Relaxed surfaces of MoN2Zn (P63mc)

Miller indices refer to the conventional cell with roughly a = 2.9 Å, c = 11.3 Å. A slab's termination, or an adsorbate's site, needn't be the most stable one. Unless it was free, the lattice is the bulk crystal's, which may come from another functional.

A (0001) slab (4 Mo, 8 N and 4 Zn atoms), relaxed in r2SCAN with the first 6 atoms held:
16
Lattice="2.927 0 0 0 5.0697 0 0 0 25.8489" pbc="T T F"
N 1.463 0.845 11.04
N 0 3.38 11.04
Zn 1.463 0.845 12.924
Zn 0 3.38 12.924
N 0 1.69 14.14
N 1.463 4.225 14.14
Zn 1.463 4.287 7.466
N 1.463 0.806 8.64
N 0 3.416 8.553
Mo 1.463 2.514 9.788
Mo 0 0.014 9.872
Mo 1.463 2.525 15.432
Mo 0 0.014 15.513
N 0 1.72 16.659
N 1.463 4.17 16.72
Zn 0 3.285 17.936

A (10-10) slab (10 Mo, 20 N and 10 Zn atoms), relaxed in r2SCAN:
40
Lattice="2.927 0 0 0 11.2689 0 0 0 27.2542" pbc="T T F"
Mo 0 2.855 7.387
N 1.463 1.561 8.092
N 1.463 4.09 8.086
Zn 1.463 5.988 8.29
Zn 0 0.222 8.622
N 0 7.074 9.031
N 0 9.676 9.086
Mo 1.463 2.831 9.822
Mo 1.463 8.51 9.819
N 0 1.511 10.638
N 0 4.005 10.687
Zn 0 5.909 10.688
Zn 1.463 0.246 11.35
N 1.463 7.133 11.53
N 1.463 9.632 11.549
Mo 0 2.789 12.345
Mo 0 8.42 12.385
N 1.463 1.459 13.171
N 1.463 3.997 13.189
Zn 1.463 5.885 13.266
Zn 0 0.25 13.989
N 0 7.094 14.084
N 0 9.631 14.066
Mo 1.463 2.786 14.869
Mo 1.463 8.424 14.91
N 0 1.499 15.724
N 0 3.997 15.705
Zn 0 5.88 15.904
Zn 1.463 0.275 16.566
N 1.463 7.146 16.616
N 1.463 9.64 16.567
Mo 0 2.876 17.435
Mo 0 8.466 17.432
N 1.463 1.44 18.223
N 1.463 4.042 18.168
Zn 1.463 5.857 18.632
Zn 0 0.354 18.964
N 0 7.196 19.162
N 0 9.724 19.168
Mo 1.463 8.489 19.868

A (0001) slab (2 Mo, 4 N and 2 Zn atoms), relaxed in r2SCAN with the first 3 atoms held:
8
Lattice="2.927 0 0 -1.4635 2.5348 0 0 0 24.6339" pbc="T T F"
Zn 1.463 0.845 11.709
N 0 1.69 12.924
Mo 0 0 14.25
N 1.463 0.845 7.506
Mo 0 0 8.553
N 1.463 0.845 9.83
N 0 1.69 15.432
Zn 0 1.69 17.396

A (10-11) slab (10 Mo, 20 N and 10 Zn atoms), relaxed in r2SCAN with the first 15 atoms held:
40
Lattice="2.927 0 0 1.4635 11.5505 0 0 0 27.0666" pbc="T T F"
Zn 2.927 5.027 11.266
Mo 2.927 1.638 12.236
N 1.463 6.027 12.357
N 1.463 0.159 12.77
N 1.463 8.501 12.914
N 1.463 2.633 13.326
Zn 1.463 10.339 13.327
Mo 2.927 7.135 13.473
Zn 1.463 4.471 13.739
Mo 1.463 1.082 14.709
N 2.927 5.471 14.83
N 1.463 11.154 15.243
N 2.927 7.945 15.387
N 2.927 2.077 15.799
Zn 2.927 9.783 15.8
Mo 2.928 2.888 7.447
N 1.465 1.447 7.796
N 1.465 9.605 8.039
Zn 1.465 11.52 7.977
N 1.465 3.922 8.435
Zn 1.464 5.919 8.516
Mo 2.928 8.38 8.649
Mo 1.464 2.258 9.779
N 2.927 6.617 9.926
N 2.928 0.772 10.26
N 2.927 9.08 10.495
Zn 2.928 10.966 10.747
N 2.927 3.188 10.888
Mo 1.464 7.684 11.026
Mo 1.463 6.607 15.913
Zn 2.927 3.842 16.337
N 1.463 4.939 17.161
Mo 2.927 0.572 17.251
N 2.927 10.519 17.689
N 1.463 7.282 18.105
N 1.464 1.567 18.227
Zn 1.464 9.221 18.164
Mo 2.927 5.837 18.329
Zn 1.463 3.236 19.189
N 2.927 4.539 19.603

A (10-12) slab (20 Mo, 40 N and 20 Zn atoms), relaxed in r2SCAN with the first 28 atoms held:
80
Lattice="5.854 0 0 0 12.3568 0 0 0 26.1384" pbc="T T F"
N 1.463 11.292 10.873
N 4.39 11.292 10.873
Zn 0 9.838 11.145
Zn 2.927 9.838 11.145
N 1.463 4.767 11.644
N 4.39 4.767 11.644
N 1.463 1.248 11.913
N 4.39 1.248 11.913
Zn 1.463 2.966 12.686
Zn 4.39 2.966 12.686
N 1.463 7.079 12.684
N 4.39 7.079 12.684
Mo 0 5.629 12.958
Mo 2.927 5.629 12.958
Mo 1.463 11.808 12.958
Mo 4.39 11.808 12.958
N 0 10.252 13.185
N 2.927 10.252 13.185
Zn 1.463 8.798 13.457
Zn 4.39 8.798 13.457
N 0 3.727 13.955
N 2.927 3.727 13.955
N 0 0.208 14.225
N 2.927 0.208 14.225
Zn 0 1.926 14.998
Zn 2.927 1.926 14.998
N 0 6.039 14.996
N 2.927 6.039 14.996
N 1.464 3.338 7.483
Zn 1.463 5.359 7.787
Zn 4.389 4.51 8.029
N 4.39 9.129 8.053
N 1.464 9.178 8.171
Zn 4.391 11.058 8.261
Mo 1.463 1.827 8.43
N 2.955 0.199 8.466
N 5.826 0.199 8.467
Mo 4.391 1.674 8.531
Mo 0.016 7.853 8.489
Mo 2.911 7.853 8.489
Zn 1.464 11.102 8.454
N 2.943 5.858 9.292
N 5.838 5.859 9.291
N 0.013 2.32 9.785
N 2.915 2.32 9.785
Zn 0.003 4.115 10.328
Zn 2.924 4.114 10.329
N 0.003 8.109 10.427
N 2.924 8.109 10.427
Mo 4.39 6.652 10.642
Mo 0.009 0.469 10.66
Mo 2.918 0.469 10.66
Mo 1.464 6.648 10.654
Mo 1.461 4.629 15.243
Mo 4.393 4.608 15.262
Mo 0 10.797 15.296
Mo 2.928 10.789 15.307
N 1.469 9.233 15.507
N 4.385 9.236 15.507
Zn 0 7.751 15.728
Zn 2.93 7.757 15.839
N 1.461 2.719 16.103
N 4.392 2.711 16.147
N 1.479 11.502 16.612
N 4.377 11.502 16.612
Mo 2.865 3.329 17.449
Mo 0.064 3.351 17.452
N 4.38 4.766 17.509
N 1.474 4.853 17.543
Mo 1.391 9.67 17.57
Mo 4.461 9.666 17.572
N 5.837 7.936 17.68
Zn 1.456 0.601 17.916
Zn 4.396 0.637 17.873
N 2.934 8.186 17.899
Zn 4.375 6.635 17.973
Zn 1.499 6.708 18.004
N 0.003 1.83 18.451
N 2.922 1.812 18.46
N 0.005 10.301 18.687

A (20-21) slab (18 Mo, 36 N and 18 Zn atoms), relaxed in r2SCAN with the first 27 atoms held:
72
Lattice="2.927 0 0 1.4635 22.68 0 0 0 26.8168" pbc="T T F"
Zn 2.927 22.485 11.204
Mo 1.463 19.316 11.698
N 2.927 12.305 11.76
N 1.463 6.611 11.97
N 2.927 14.824 12.043
Mo 2.927 2.235 12.328
N 1.463 9.131 12.253
Zn 2.927 16.697 12.254
Zn 1.463 11.003 12.464
N 1.463 0.823 13.019
Mo 2.927 7.834 12.958
N 1.463 17.81 13.229
N 1.463 3.343 13.303
Zn 1.463 5.215 13.513
N 1.463 20.329 13.513
Mo 2.927 13.433 13.587
Zn 1.463 22.201 13.723
Mo 2.927 19.032 14.217
N 1.463 12.022 14.279
N 2.927 6.328 14.489
N 1.463 14.541 14.562
Mo 1.463 1.952 14.847
N 2.927 8.847 14.772
Zn 1.463 16.413 14.773
Zn 2.927 10.72 14.983
N 2.927 0.54 15.538
Mo 1.463 7.551 15.477
Mo 2.927 2.786 7.41
N 1.463 1.422 7.973
N 1.463 3.947 8.228
Zn 2.927 0.005 8.306
N 1.463 20.8 8.51
Zn 1.463 5.826 8.624
Mo 2.927 14.098 8.699
N 1.463 12.722 9.221
Mo 2.927 19.667 9.259
Zn 1.463 17.232 9.409
N 2.927 6.844 9.465
N 1.463 15.246 9.547
Zn 2.927 11.314 9.696
Mo 1.463 2.508 9.826
N 2.927 9.432 9.826
Mo 1.463 8.192 10.417
N 2.927 1.115 10.503
N 2.927 18.112 10.748
N 2.927 3.601 10.8
Zn 2.927 5.503 10.98
N 2.927 20.616 10.999
Mo 1.463 13.749 11.089
N 2.927 3.026 15.808
N 2.927 17.557 15.752
N 2.927 20.047 16.003
Mo 1.463 13.158 16.147
Zn 2.927 4.851 16.162
Zn 2.927 21.94 16.274
Mo 1.463 18.774 16.714
N 2.927 11.627 16.78
N 1.463 6.016 16.891
N 2.927 14.235 16.994
Mo 2.927 1.767 17.43
Zn 1.463 10.384 17.388
Zn 2.927 16.033 17.536
N 1.463 8.459 17.556
N 1.463 0.241 18.048
Mo 2.927 7.049 17.95
N 1.463 2.865 18.29
N 1.463 17.305 18.269
N 1.463 19.819 18.599
Zn 1.463 21.739 18.642
Zn 1.463 4.611 19.098
Mo 2.927 18.498 19.126
N 2.927 5.934 19.386

A (10-13) slab (10 Mo, 20 N and 10 Zn atoms), relaxed in r2SCAN with the first 15 atoms held:
40
Lattice="2.927 0 0 1.4635 13.5948 0 0 0 24.3888" pbc="T T F"
Zn 1.463 7.209 10.445
N 2.927 8.689 10.424
Mo 1.463 10.26 10.465
Zn 2.927 0.175 10.795
Mo 1.463 2.754 11.516
N 2.927 4.229 11.492
N 2.927 10.79 11.843
N 1.463 0.71 12.175
Zn 2.927 5.791 12.546
N 1.463 7.271 12.526
Mo 2.927 8.842 12.567
Zn 2.927 12.352 12.896
Mo 2.927 1.336 13.617
N 1.463 2.811 13.594
N 1.463 9.372 13.944
N 2.927 6.981 7.375
Mo 1.464 5.676 7.599
N 2.928 13.472 7.754
Zn 2.927 8.897 7.894
N 1.464 3.67 7.971
Zn 1.47 1.732 8.214
N 1.463 10.293 8.22
Mo 2.927 11.864 8.468
Mo 2.927 4.118 9.431
N 1.464 5.609 9.515
N 1.463 12.197 9.855
N 2.927 2.108 10.089
N 1.464 12.881 14.197
N 2.927 5.837 14.594
Zn 1.464 4.313 14.696
Mo 1.463 7.433 14.691
Zn 1.464 10.941 15.047
Mo 2.927 13.343 15.62
N 2.927 1.194 15.855
N 2.927 7.867 16.181
N 2.927 11.491 16.368
Mo 2.927 5.881 16.57
Zn 2.927 2.913 16.685
N 1.464 4.323 16.797
Zn 2.927 9.649 16.781

A (20-23) slab (18 Mo, 36 N and 18 Zn atoms), relaxed in r2SCAN with the first 31 atoms held:
72
Lattice="2.927 0 0 1.4635 23.7862 0 0 0 25.977" pbc="T T F"
N 2.927 2.737 10.879
Mo 2.927 13.349 10.893
N 2.927 8.616 11.079
N 1.463 11.823 11.27
Zn 2.927 4.522 11.482
Mo 1.463 7.2 11.493
N 1.463 17.702 11.47
Zn 2.927 10.401 11.682
Mo 2.927 1.05 12.094
N 1.463 14.225 12.08
N 1.463 20.104 12.28
N 2.927 23.311 12.471
N 1.463 5.403 12.671
Zn 1.463 16.01 12.683
Mo 2.927 18.687 12.694
Zn 1.463 21.889 12.883
N 1.463 1.927 13.281
Mo 1.463 12.538 13.295
N 1.463 7.806 13.481
N 2.927 11.012 13.671
Zn 1.463 3.712 13.883
Mo 2.927 6.389 13.895
N 2.927 16.891 13.872
Zn 1.463 9.591 14.084
Mo 1.463 0.24 14.495
N 2.927 13.415 14.482
N 2.927 19.294 14.682
N 1.463 22.5 14.872
N 2.927 4.593 15.072
Zn 2.927 15.2 15.084
Mo 1.463 17.877 15.096
Mo 2.927 2.794 7.435
N 1.463 1.321 7.634
N 1.463 21.724 7.557
Zn 1.463 23.638 7.636
Mo 2.927 20.523 8.162
N 1.463 3.711 8.533
Mo 1.463 14.129 8.597
N 1.463 9.334 8.694
Zn 1.463 5.679 8.798
Zn 1.463 11.22 8.916
N 2.927 12.679 8.854
N 2.927 18.726 9.03
Mo 2.927 8.064 9.18
Mo 1.463 1.932 9.693
N 2.927 15.084 9.654
N 2.927 0.416 10.025
Zn 2.927 16.989 10.006
N 2.927 21.013 10.022
N 2.927 6.228 10.315
Mo 1.463 19.532 10.322
Zn 2.927 22.852 10.393
Zn 2.927 21.07 15.325
N 2.927 1.109 15.678
Mo 2.927 11.779 15.769
N 1.463 10.139 16.035
N 2.927 6.892 16.092
N 1.463 16.08 16.157
Mo 1.463 5.439 16.278
Zn 2.927 2.924 16.351
Zn 2.927 8.813 16.365
N 1.463 12.654 16.844
Mo 1.463 23.213 16.948
N 1.463 18.323 17.328
N 2.927 21.593 17.261
Mo 2.927 16.857 17.406
N 1.463 3.822 17.471
Zn 1.463 20.234 17.594
N 1.463 0.301 18.02
Zn 1.463 14.216 17.96
Zn 1.463 2.145 18.343
N 2.927 15.451 18.552

A (10-15) slab (14 Mo, 28 N and 14 Zn atoms), relaxed in r2SCAN with the first 21 atoms held:
56
Lattice="2.927 0 0 1.4635 16.9595 0 0 0 26.3043" pbc="T T F"
N 2.927 0.151 10.869
Mo 1.463 15.044 11.088
Mo 2.927 5.617 11.93
Zn 2.927 10.199 11.996
N 2.927 3.474 12.062
Zn 2.927 1.403 12.277
N 1.463 7.052 12.273
N 1.463 11.638 12.343
N 2.927 15.217 12.553
Mo 2.927 13.15 12.772
Mo 1.463 3.723 13.614
N 1.463 1.579 13.747
Zn 1.463 8.304 13.681
N 2.927 5.158 13.957
N 2.927 9.743 14.027
Zn 2.927 16.468 13.961
N 1.463 13.322 14.238
Mo 1.463 11.255 14.456
Mo 2.927 1.828 15.298
Zn 2.927 6.41 15.365
N 1.463 16.644 15.431
N 1.463 0.879 7.379
N 2.927 3.811 7.542
Mo 2.927 2.054 7.921
Zn 2.927 5.521 8.252
Zn 2.927 14.297 8.33
N 2.927 7.364 8.703
Mo 2.927 9.384 8.802
N 1.463 10.638 8.772
N 1.463 15.519 9.004
Mo 1.463 0.013 9.408
N 1.463 2.053 9.428
Zn 1.463 12.408 9.685
Mo 1.463 7.46 10.252
N 1.463 5.419 10.409
Zn 1.463 3.493 10.563
N 2.927 8.903 10.665
N 2.927 13.523 10.69
Zn 1.463 14.598 15.559
N 1.463 3.272 15.662
N 1.463 7.899 15.675
N 2.927 11.455 15.916
Mo 2.927 9.406 16.165
N 2.927 14.729 16.971
Mo 2.927 16.873 16.983
N 2.927 1.291 17.34
Zn 1.463 4.474 17.276
N 2.927 5.963 17.412
Zn 2.927 12.693 17.359
Mo 1.463 7.448 17.595
N 1.463 9.464 17.717
Zn 2.927 2.799 18.522
Mo 1.463 14.903 18.52
Zn 1.463 11.029 18.771
N 1.463 12.915 18.757
N 2.927 16.08 19.005

A (10-13) slab (20 Mo, 40 N and 20 Zn atoms), relaxed in r2SCAN with the first 32 atoms held:
80
Lattice="5.854 0 0 1.4635 13.5948 0 0 0 25.4187" pbc="T T F"
N 2.927 7.065 11.142
N 5.854 7.065 11.142
Mo 1.463 5.589 11.166
Mo 4.39 5.589 11.166
N 1.463 0.031 11.492
N 4.39 0.031 11.492
N 1.463 3.546 11.825
N 4.39 3.546 11.825
Zn 2.927 8.627 12.196
Zn 5.854 8.627 12.196
N 1.463 10.107 12.175
N 4.39 10.107 12.175
Mo 2.927 11.678 12.216
Mo 5.854 11.678 12.216
Zn 1.463 1.593 12.546
Zn 4.39 1.593 12.546
N 1.463 5.647 13.243
N 4.39 5.647 13.243
Mo 2.927 4.171 13.267
Mo 5.854 4.171 13.267
N 1.463 12.208 13.594
N 4.39 12.208 13.594
N 2.927 2.128 13.926
N 5.854 2.128 13.926
Zn 1.463 7.209 14.297
Zn 4.39 7.209 14.297
N 2.927 8.689 14.277
N 5.854 8.689 14.277
Mo 1.463 10.26 14.318
Mo 4.39 10.26 14.318
Zn 2.927 0.175 14.647
Zn 5.854 0.175 14.647
Zn 3.392 3.13 7.137
N 1.394 2.7 7.2
Zn 4.248 9.603 7.654
Zn 0.947 4.45 7.876
N 1.444 6.29 7.867
Zn 2.903 11.624 7.92
N 1.462 13.137 7.943
Zn 5.798 11.557 7.954
N 4.415 13.161 7.952
Mo 1.481 1.098 8.121
Mo 4.386 0.933 8.161
N 4.37 7.808 8.212
Mo 2.845 6.955 9.066
Mo 5.93 7.058 9.091
N 1.452 8.394 9.255
N 2.921 1.49 9.505
N 5.848 1.518 9.468
N 5.848 5.046 9.727
N 2.936 5.05 9.772
Zn 1.474 10.126 10.024
N 2.892 11.614 10.076
N 5.908 11.624 10.066
Mo 1.481 13.141 10.147
Mo 4.377 13.081 10.132
Zn 2.937 3.176 10.34
Zn 5.818 3.164 10.375
Mo 1.476 2.757 15.375
Mo 4.378 2.768 15.379
N 2.917 4.223 15.396
N 5.864 4.216 15.399
N 2.909 10.761 15.722
N 5.872 10.76 15.722
N 1.46 0.692 15.894
N 4.394 0.702 15.891
N 4.391 7.133 16.244
Zn 2.876 5.884 16.338
Zn 5.902 5.878 16.337
Mo 5.779 8.849 16.402
Mo 3.002 8.851 16.402
N 1.464 7.353 16.505
Zn 2.768 12.191 17.129
Zn 6.014 12.186 17.132
Mo 2.927 1.149 17.31
Mo 5.853 1.28 17.315
N 1.451 2.508 17.496
N 4.402 2.509 17.498
N 4.392 9.276 17.606
N 4.394 13.054 18.032
